Relaxed point defects in Zn3As2O6 (Pbam)

Each is one defect in a periodic cell, named by the atoms that it adds and removes. Nearby atoms may have rearranged, and its site needn't be the most stable one. Unless it was free, the lattice is the bulk crystal's, which may come from another functional.

In in place of one Zn atom (As16InO48Zn23, charge +1), loosely relaxed in r2SCAN:
88
Lattice="-6.1377 0 7.8166 6.1377 0 7.8166 0 14.3777 0" pbc="T T T"
O 0.635 5.669 1.385
O -0.555 8.678 1.371
Zn -0.495 4.086 1.666
Zn 0.407 10.359 1.698
O 0.828 2.877 2.545
Zn 0.034 7.2 2.454
O -0.926 11.519 2.544
O 2.167 1.02 3.846
As 0.549 1.743 3.934
As -2.548 5.446 3.898
O -1.003 6.302 3.89
O 1.073 8.019 3.913
As 2.557 8.989 3.922
As -0.534 12.594 3.908
O -2.043 13.526 3.899
O -2.142 4.297 5.21
Zn 3.127 0.029 5.35
O 0.891 2.843 5.285
O 3.952 4.366 5.296
Zn -0.001 7.211 5.349
O -4.013 10.056 5.277
O 2.118 10.071 5.265
O -0.945 11.539 5.28
Zn -3.117 14.335 5.339
Zn -3.499 3.156 5.992
Zn 2.629 3.186 6.137
Zn -0.441 4.037 6.116
Zn 0.396 10.394 6.122
Zn -2.669 11.188 6.127
Zn 3.459 11.201 6.137
O -2.545 1.489 6.416
O 0.53 5.694 6.444
O -0.543 8.698 6.443
O 2.523 12.91 6.418
O 3.609 1.525 6.468
O -3.613 12.876 6.486
As -1.335 1.412 7.706
O -4.067 4.038 7.719
As 4.775 1.429 7.818
O -1.112 3.179 7.825
O 5.152 3.171 7.811
O 2.005 4.021 7.816
As -4.455 5.805 7.765
As 1.694 5.778 7.795
As -1.687 8.601 7.808
As 4.426 8.601 7.827
O -2.066 10.337 7.807
O 4.065 10.341 7.819
O -5.155 11.212 7.818
O 1.016 11.254 7.795
As -4.784 12.944 7.832
As 1.387 12.991 7.796
O -2.471 1.352 9.115
O 2.549 12.906 9.147
O 3.654 1.52 9.2
O 0.545 5.724 9.165
O -0.533 8.707 9.166
O -3.648 12.828 9.207
In -3.464 3.119 9.476
Zn 2.649 3.169 9.492
Zn -0.333 4.026 9.465
Zn 0.412 10.401 9.477
Zn -2.654 11.155 9.503
Zn 3.483 11.214 9.503
Zn 3.07 0.011 10.269
O 0.917 2.811 10.307
O 3.929 4.403 10.305
Zn 0.01 7.226 10.27
O -3.996 10.017 10.345
O -0.931 11.54 10.339
Zn -3.035 14.264 10.294
O -2.067 4.308 10.394
O 2.125 10.086 10.36
O 2.013 0.869 11.721
As 0.493 1.772 11.694
As -2.537 5.439 11.744
O -1.017 6.318 11.722
O 1.043 8.054 11.722
As 2.542 9.008 11.716
As -0.496 12.549 11.738
O -1.977 13.537 11.748
O 0.886 2.885 13.038
O -0.948 11.475 13.08
Zn -0.002 7.22 13.167
Zn -0.443 4.01 13.925
Zn 0.398 10.356 13.954
O 0.487 5.701 14.284
O -0.548 8.675 14.293

In in place of one Zn atom (As16InO48Zn23, charge -1), loosely relaxed in r2SCAN:
88
Lattice="-6.1377 0 7.8166 6.1377 0 7.8166 0 14.3777 0" pbc="T T T"
O 0.442 5.7 1.346
O -0.581 8.698 1.34
Zn 0.363 10.401 1.635
Zn -0.521 4.032 1.721
Zn -0.078 7.194 2.461
O -0.987 11.512 2.51
O 0.704 2.903 2.652
As 2.512 9.01 3.849
O 1.011 8.062 3.873
As -0.55 12.603 3.855
O -2.055 13.535 3.87
As -2.586 5.409 4.013
O -1.073 6.344 3.955
O 1.841 0.993 4.062
As 0.383 1.93 4.124
Zn 2.999 0.028 5.226
O -4.023 10.066 5.232
O 2.128 10.059 5.238
O -0.953 11.542 5.238
O 0.941 3.169 5.296
O 4.054 4.313 5.308
Zn -3.049 0.019 5.355
O -2.159 4.332 5.374
Zn 0.004 7.231 5.354
Zn 0.4 10.416 6.087
Zn -2.681 11.217 6.089
Zn 3.483 11.213 6.067
Zn 2.667 3.215 6.173
Zn -3.407 3.084 6.257
Zn -0.423 4.136 6.269
O -0.579 8.747 6.407
O -3.695 12.862 6.355
O 2.578 12.896 6.402
O 3.569 1.494 6.45
O -2.522 1.372 6.61
O 0.507 5.827 6.571
As -0.831 1.315 7.339
As 1.393 13.005 7.736
As 4.694 1.418 7.827
O 5.054 3.167 7.837
As -1.723 8.631 7.77
As 4.448 8.608 7.758
O 4.05 10.342 7.765
O -2.107 10.365 7.789
O -5.181 11.271 7.789
O 0.994 11.257 7.767
As -4.78 13.019 7.766
O -0.964 3.071 7.857
O -4.137 3.95 7.909
O 2.058 4.104 7.861
As -4.438 5.702 7.895
As 1.658 5.835 7.934
O -1.008 0.412 8.788
O -0.561 8.694 9.125
O -3.598 12.946 9.086
O 2.506 12.896 9.135
O 3.515 1.521 9.17
O 0.472 5.673 9.251
Zn 0.369 10.407 9.444
Zn 3.434 11.204 9.45
Zn 2.607 3.213 9.546
Zn -0.461 3.944 9.541
Zn -2.713 11.263 9.464
In -3.483 2.601 9.591
Zn -2.648 0.168 9.832
Zn 2.993 0.008 10.262
Zn -0.088 7.213 10.283
O -4.05 10.094 10.32
O 2.092 10.059 10.309
O -0.986 11.477 10.345
O -2.195 4.288 10.383
O 3.905 4.382 10.422
O 0.926 2.949 10.485
As -0.583 12.653 11.626
O -2.087 13.591 11.563
O 2.022 0.867 11.738
O -1.082 6.355 11.75
O 1 8.061 11.708
As 2.505 8.995 11.679
As 0.526 1.81 11.794
As -2.557 5.356 11.762
O -0.942 11.617 13.049
O 0.98 2.805 13.206
Zn 0.026 7.166 13.188
Zn 0.39 10.449 13.888
Zn -0.361 3.984 13.999
O -0.506 8.718 14.244
O 0.608 5.679 14.284

In in place of one Zn atom (As16InO48Zn23, atomic moments summing to 0.7 μB), loosely relaxed in r2SCAN:
88
Lattice="-6.1377 0 7.8166 6.1377 0 7.8166 0 14.3777 0" pbc="T T T"
O -0.531 8.653 1.351
O 0.553 5.579 1.456
Zn -0.532 3.95 1.697
Zn 0.404 10.345 1.699
O 0.47 2.431 2.43
Zn -0.029 7.144 2.457
O -0.94 11.475 2.562
O 2.007 0.834 3.884
As -2.612 5.395 3.917
O -1.113 6.348 3.904
O 0.989 8.056 3.898
As 2.513 8.958 3.916
As -0.553 12.585 3.9
O -2.079 13.491 3.879
As 0.42 1.637 4.022
O 0.943 2.963 5.104
O -2.137 4.265 5.213
Zn -0.068 7.218 5.34
O 2.129 10.027 5.291
O -3.98 10.082 5.298
O -0.931 11.554 5.304
Zn -3.104 14.36 5.334
Zn 3.064 14.363 5.342
Zn 2.69 3.217 5.974
Zn -3.468 3.167 6.132
Zn -0.393 4.025 6.062
Zn 0.404 10.384 6.131
Zn 3.477 11.175 6.126
Zn -2.647 11.212 6.173
O 3.576 1.517 6.395
O 0.486 5.728 6.442
O 2.516 12.863 6.426
O -2.561 1.467 6.465
O -0.571 8.711 6.454
O -3.636 12.881 6.467
O 2.077 4.049 7.681
As 1.745 5.799 7.707
As -1.334 1.418 7.759
As 4.729 1.435 7.761
O -0.99 3.165 7.752
O 5.087 3.178 7.755
O -4.084 3.979 7.837
As -1.678 8.594 7.848
As 4.465 8.592 7.796
O 4.081 10.33 7.816
O -5.147 11.231 7.839
O 1.01 11.234 7.815
As -4.772 12.968 7.842
As 1.378 12.973 7.798
As -4.447 5.726 7.892
O -2.059 10.334 7.852
O 3.569 1.524 9.118
O 2.547 12.906 9.142
O -2.413 1.453 9.188
O 0.711 5.721 9.157
O -0.484 8.683 9.176
O -3.606 12.86 9.186
Zn 2.615 3.215 9.405
Zn -0.341 4.07 9.399
Zn 0.418 10.392 9.506
Zn -2.661 11.175 9.534
Zn 3.483 11.219 9.482
In -3.559 3.174 9.824
Zn 3.063 0.035 10.248
O -1.998 4.714 10.167
O 0.909 2.848 10.279
O 3.886 4.414 10.289
Zn 0.134 7.202 10.276
Zn -3.047 14.343 10.269
O -4.009 10.047 10.376
O 2.142 10.108 10.372
O -0.929 11.514 10.369
O 2.021 0.878 11.703
As 0.522 1.829 11.694
As -2.412 5.544 11.696
O 1.182 8.035 11.741
As 2.623 9.06 11.731
As -0.511 12.584 11.731
O -2.015 13.519 11.726
O -0.893 6.427 11.774
O -2.052 4.304 12.936
O 0.964 2.934 13.023
O -0.932 11.525 13.1
Zn 0.143 7.236 13.218
Zn -0.383 4.033 13.917
Zn 0.425 10.409 13.951
O -0.497 8.715 14.278
O 0.535 5.713 14.355
